Relaxed structures: Pnma PtGe(001) on P4/nmm WO3(001)

4 cells of PtGe(001) on 3 of WO3(001), with [010] along [110]; the film is strained by +1.0% and −2.3% in the plane and +1.0% along its normal. The learned potential PET-MAD placed the film on the substrate, for up to three pairs of terminations. DFT then relaxed up to 6 Å on each side of the interface, with the rest of the substrate held and the rest of the film rigid, and the same atoms of each slab alone.

The interface (32 Ge, 108 O, 32 Pt and 36 W atoms), relaxed in r2SCAN+rVV10:
208
Lattice="5.3025 5.3025 0 -10.6049 5.3025 0 0 0 50.4" pbc="T T F"
O 0 2.65 6.999
O -5.303 7.953 6.999
O 0 7.953 6.999
W -5.297 2.653 8.684
W 0.006 2.653 8.684
W -5.297 7.955 8.684
O -6.662 3.998 8.949
O -3.957 4.006 8.949
O -1.36 3.998 8.949
O 1.346 4.006 8.949
O 3.942 3.998 8.949
O -3.957 9.309 8.949
O -1.353 1.298 8.961
O -9.254 6.601 8.959
O -6.656 6.601 8.961
O -3.952 6.601 8.959
O -1.353 6.601 8.961
O 1.351 6.601 8.959
W -7.949 5.304 9.375
W -2.647 5.304 9.375
W 2.656 5.304 9.375
O -5.305 2.655 11.007
O -0.003 2.655 11.007
O -5.305 7.958 11.007
O -7.952 5.3 11.093
O -2.65 5.3 11.093
O 2.653 5.3 11.093
W -5.302 2.651 12.762
W 0 2.651 12.762
W -5.302 7.954 12.762
O -1.326 1.326 13.018
O 1.326 1.326 13.018
O -6.628 3.977 13.018
O -3.977 3.977 13.018
O -1.326 3.977 13.018
O 1.326 3.977 13.018
O 3.977 3.977 13.018
O -6.628 6.628 13.018
O -3.977 6.628 13.018
O -1.326 6.628 13.018
O 1.326 6.628 13.018
O -3.977 9.279 13.018
W -7.954 5.303 13.275
W -2.651 5.303 13.275
W 2.651 5.303 13.275
O -5.302 2.651 14.929
O 0 2.651 14.929
O -5.302 7.954 14.929
O -7.954 5.303 15.028
O -2.651 5.303 15.028
O 2.651 5.303 15.028
W -5.302 2.651 16.682
W 0 2.651 16.682
W -5.302 7.954 16.682
O -1.326 1.326 16.939
O 1.326 1.326 16.939
O -6.628 3.977 16.939
O -3.977 3.977 16.939
O -1.326 3.977 16.939
O 1.326 3.977 16.939
O 3.977 3.977 16.939
O -6.628 6.628 16.939
O -3.977 6.628 16.939
O -1.326 6.628 16.939
O 1.326 6.628 16.939
O -3.977 9.279 16.939
W -7.954 5.303 17.195
W -2.651 5.303 17.195
W 2.651 5.303 17.195
O -5.302 2.651 18.849
O 0 2.651 18.849
O -5.302 7.954 18.849
O -7.954 5.303 18.948
O -2.651 5.303 18.948
O 2.651 5.303 18.948
W -5.302 2.651 20.602
W 0 2.651 20.602
W -5.302 7.954 20.602
O -1.326 1.326 20.859
O 1.326 1.326 20.859
O -6.628 3.977 20.859
O -3.977 3.977 20.859
O -1.326 3.977 20.859
O 1.326 3.977 20.859
O 3.977 3.977 20.859
O -6.628 6.628 20.859
O -3.977 6.628 20.859
O -1.326 6.628 20.859
O 1.326 6.628 20.859
O -3.977 9.279 20.859
W -7.954 5.303 21.115
W -2.651 5.303 21.115
W 2.651 5.303 21.115
O -5.302 2.651 22.77
O 0 2.651 22.77
O -5.302 7.954 22.77
O -7.954 5.303 22.869
O -2.651 5.303 22.869
O 2.651 5.303 22.869
W -5.302 2.651 24.523
W 0 2.651 24.523
W -5.302 7.954 24.523
O -1.326 1.326 24.779
O 1.326 1.326 24.779
O -6.628 3.977 24.779
O -3.977 3.977 24.779
O -1.326 3.977 24.779
O 1.326 3.977 24.779
O 3.977 3.977 24.779
O -6.628 6.628 24.779
O -3.977 6.628 24.779
O -1.326 6.628 24.779
O 1.326 6.628 24.779
O -3.977 9.279 24.779
W -7.954 5.303 25.019
W 2.65 5.304 25.034
W -2.652 5.304 25.067
O 0.028 2.625 26.698
O 0.013 7.933 26.67
O -5.303 7.958 26.71
O -7.979 5.325 26.816
O -2.662 5.313 26.821
O 2.665 5.292 26.828
W 0 2.665 28.416
W -5.295 7.945 28.432
W -0.003 7.952 28.388
O -6.587 3.995 28.677
O 1.285 6.61 28.736
O -1.335 1.367 28.781
O 1.348 3.93 28.778
O -1.275 3.984 28.798
O -6.659 6.68 28.755
O -3.968 9.249 28.758
O 1.268 1.321 28.892
O -3.982 3.914 28.865
W -7.958 5.307 28.873
W 2.66 5.308 28.914
O -4.036 6.628 28.888
O -1.328 6.694 28.871
O -6.577 9.29 28.876
W -2.651 5.297 29.098
O -7.812 5.168 30.671
O 2.549 5.406 30.72
O -2.609 5.25 30.808
Ge -4.99 7.645 31.966
Ge -0.623 3.325 32.053
Ge -7.398 4.748 32.381
Ge 2.022 5.95 32.368
Pt -0.454 6.034 33.05
Pt -3.407 3.114 33.058
Pt -7.283 7.206 33.119
Pt -4.542 9.947 33.124
Pt -5.102 5.489 33.268
Pt -2.841 7.744 33.258
Pt -1.247 1.406 33.547
Pt 1.294 3.912 33.561
Ge -5.703 3.04 33.858
Ge -2.648 5.301 33.978
Ge 3.864 4.112 34.111
Ge 1.188 1.472 34.205
Ge -2.556 2.529 35.332
Ge 0.142 5.231 35.333
Ge -6.396 6.451 35.305
Ge -3.778 9.061 35.306
Pt -3.915 6.567 35.872
Pt 0.002 2.676 35.989
Pt -6.593 3.954 35.968
Pt 2.691 5.275 35.974
Pt -1.958 4.638 36.607
Pt -8.565 5.95 36.564
Pt -5.898 8.573 36.614
Pt 0.703 7.279 36.656
Ge -4.485 4.506 37.247
Ge -1.845 7.151 37.248
Ge -0.511 0.531 37.252
Ge 2.137 3.184 37.259
Ge -0.724 3.375 38.363
Ge -7.352 4.701 38.363
Ge 1.927 6.027 38.363
Ge -4.701 7.352 38.363
Pt -3.254 3.276 39.036
Pt -0.603 5.927 39.036
Pt -7.231 7.253 39.036
Pt -4.58 9.904 39.036
Pt -1.278 1.274 39.657
Pt 1.373 3.925 39.657
Pt -5.255 5.251 39.657
Pt -2.604 7.902 39.657
Ge 1.239 1.423 40.331
Ge -5.389 2.749 40.331
Ge 3.89 4.074 40.331
Ge -2.738 5.4 40.331
Ge -2.474 2.472 41.505
Ge 0.177 5.124 41.505
Ge -6.451 6.449 41.505
Ge -3.8 9.1 41.505
Pt 0.026 2.619 42.182
Pt -6.603 3.945 42.182
Pt 2.677 5.27 42.182
Pt -3.951 6.596 42.182
Pt -1.998 4.645 42.587
Pt -8.626 5.971 42.587
Pt 0.653 7.296 42.587
Pt -5.975 8.622 42.587
Ge -0.491 0.489 43.409
Ge 2.16 3.14 43.409
Ge -4.468 4.466 43.409
Ge -1.816 7.117 43.409

The strained slab of Pnma PtGe(001) alone (32 Ge and 32 Pt atoms), relaxed in r2SCAN+rVV10:
64
Lattice="5.3025 5.3025 0 -10.6049 5.3025 0 0 0 25.6" pbc="T T F"
Ge -1.089 3.705 7.146
Ge 1.856 6.073 7.089
Ge -4.693 7.322 7.2
Ge -7.483 4.819 7.285
Pt -3.388 3.137 8.188
Pt -0.515 6.005 8.181
Pt -7.049 7.44 8.246
Pt -4.829 9.67 8.253
Pt -1.102 1.547 8.425
Pt 1.069 3.719 8.41
Pt -5.353 5.274 8.601
Pt -2.652 7.992 8.594
Ge 3.407 4.51 8.815
Ge -2.782 5.411 9.09
Ge -9.272 6.589 9.069
Ge -5.524 2.84 9.242
Ge -2.462 2.443 10.381
Ge 0.202 5.096 10.376
Ge -6.449 6.522 10.445
Ge -3.883 9.09 10.448
Pt 0.053 2.572 11.022
Pt -3.91 6.539 11.045
Pt -6.631 3.955 11.107
Pt 2.683 5.246 11.087
Pt -1.906 4.563 11.688
Pt -8.564 5.921 11.703
Pt 0.708 7.247 11.717
Pt -5.906 8.553 11.8
Ge -0.501 0.484 12.334
Ge 2.144 3.135 12.337
Ge -4.474 4.465 12.349
Ge -1.831 7.106 12.348
Ge -0.712 3.339 13.468
Ge -7.34 4.665 13.468
Ge 1.939 5.99 13.468
Ge -4.689 7.316 13.468
Pt -3.242 3.24 14.141
Pt -0.591 5.891 14.141
Pt -7.219 7.217 14.141
Pt -4.568 9.868 14.141
Pt -1.266 1.238 14.762
Pt 1.385 3.889 14.762
Pt -5.243 5.215 14.762
Pt -2.592 7.866 14.762
Ge 1.251 1.387 15.436
Ge -5.377 2.712 15.436
Ge 3.902 4.038 15.436
Ge -2.726 5.364 15.436
Ge -2.462 2.436 16.61
Ge 0.189 5.088 16.61
Ge -6.439 6.413 16.61
Ge -3.788 9.064 16.61
Pt 0.038 2.583 17.287
Pt -6.591 3.909 17.287
Pt 2.689 5.234 17.287
Pt -3.939 6.56 17.287
Pt -1.986 4.609 17.692
Pt -8.614 5.935 17.692
Pt 0.665 7.26 17.692
Pt -5.963 8.586 17.692
Ge -0.479 0.453 18.514
Ge 2.173 3.104 18.514
Ge -4.455 4.43 18.514
Ge -1.804 7.081 18.514
